Relaxed structures from a DFT study of a free-standing 1.27 nm diameter [100] nanowire of Al (Fm-3m); 32 atoms per repeat

They can include metastable forms, forms that only their symmetry keeps from distorting, and reference structures, such as a clean host or a free molecule. Many lattices were held, and may come from another functional.

A wire (32 Al atoms), relaxed in PBEsol:
32
Lattice="3.9884 0 0 0 22.6 0 0 -11.3 19.5722" pbc="T F F"
Al 0 4.293 4.205
Al 0 7.007 4.205
Al 1.994 2.795 5.471
Al 1.994 8.504 5.471
Al 1.994 5.65 5.574
Al 0 1.335 6.932
Al 0 9.965 6.932
Al 0 4.214 6.965
Al 0 7.086 6.965
Al 1.994 0.068 8.429
Al 1.994 2.829 8.35
Al 1.994 5.65 8.368
Al 1.994 8.471 8.35
Al 1.994 11.232 8.429
Al 0 1.438 9.786
Al 0 4.232 9.786
Al 0 7.068 9.786
Al 0 9.862 9.786
Al 1.994 0.068 11.143
Al 1.994 11.232 11.143
Al 1.994 2.829 11.222
Al 1.994 5.65 11.204
Al 1.994 8.471 11.222
Al 0 1.335 12.641
Al 0 4.214 12.607
Al 0 7.086 12.607
Al 0 9.965 12.641
Al 1.994 5.65 13.998
Al 1.994 2.795 14.102
Al 1.994 8.505 14.101
Al 0 4.293 15.368
Al 0 7.007 15.368

A wire (32 Al atoms), relaxed in r2SCAN:
32
Lattice="3.9884 0 0 0 22.6 0 0 -11.3 19.5722" pbc="T F F"
Al 0 4.279 4.274
Al 0 7.021 4.274
Al 1.994 2.833 5.5
Al 1.994 8.467 5.5
Al 1.994 5.65 5.611
Al 0 1.364 6.97
Al 0 4.233 6.996
Al 0 7.067 6.996
Al 0 9.936 6.97
Al 1.994 0.137 8.415
Al 1.994 2.859 8.37
Al 1.994 5.65 8.38
Al 1.994 8.441 8.37
Al 1.994 11.163 8.415
Al 0 1.474 9.786
Al 0 4.243 9.786
Al 0 7.057 9.786
Al 0 9.826 9.786
Al 1.994 0.137 11.157
Al 1.994 2.859 11.202
Al 1.994 5.65 11.193
Al 1.994 8.441 11.203
Al 1.994 11.163 11.157
Al 0 1.364 12.602
Al 0 4.233 12.576
Al 0 7.067 12.576
Al 0 9.936 12.602
Al 1.994 5.65 13.961
Al 1.994 2.833 14.072
Al 1.994 8.467 14.072
Al 0 4.279 15.298
Al 0 7.021 15.298
